Relaxed surfaces of RbAs3Pt2Zr3Ir3Al (R3m)

Miller indices refer to the conventional cell with roughly a = 4.3 Å, c = 47.8 Å. A slab's termination, or an adsorbate's site, needn't be the most stable one. Unless it was free, the lattice is the bulk crystal's, which may come from another functional.

A (0001) slab (2 Al, 6 As, 6 Ir, 4 Pt, 2 Rb and 6 Zr atoms), relaxed in r2SCAN with the first 14 atoms held:
26
Lattice="4.3517 0 0 0 7.5373 0 0 0 31.8696" pbc="T T F"
As 0 2.512 13.929
As 2.176 6.281 13.929
Ir 0 0 14.736
Ir 2.176 3.769 14.736
Zr 2.176 1.256 15.714
Zr 0 5.025 15.714
Ir 0 2.512 17.005
Ir 2.176 6.281 17.005
Al 0 0 17.762
Al 2.176 3.769 17.762
Ir 2.176 1.256 18.47
Ir 0 5.025 18.47
Zr 0 2.512 19.735
Zr 2.176 6.281 19.735
Rb 0 0.008 8.281
As 2.176 1.289 10.393
As 0 4.995 10.381
Pt 2.176 6.293 11.222
Pt 0 2.502 11.251
Zr 2.176 3.779 12.089
Zr 0 7.529 12.113
As 2.176 1.237 21.114
As 0 5.044 21.127
Pt 0 0.014 21.288
Pt 2.176 3.757 21.291
Rb 0 2.521 23.594

A (0001) slab (1 Al, 3 As, 3 Ir, 2 Pt, 1 Rb and 3 Zr atoms), relaxed in r2SCAN with the first 5 atoms held:
13
Lattice="4.3517 0 0 -2.1758 3.7686 0 0 0 29.2364" pbc="T T F"
Zr 0 0 12.104
As 0 2.512 13.929
Ir 0 0 14.736
Zr 2.176 1.256 15.714
Ir 0 2.512 17.005
Rb 0 0 8.146
As 2.176 1.256 10.347
Pt 0 2.512 11.248
Al 0 0 17.817
Ir 2.176 1.256 18.453
Zr 0 2.512 19.766
As 2.176 1.256 21.146
Pt 0 0 21.283
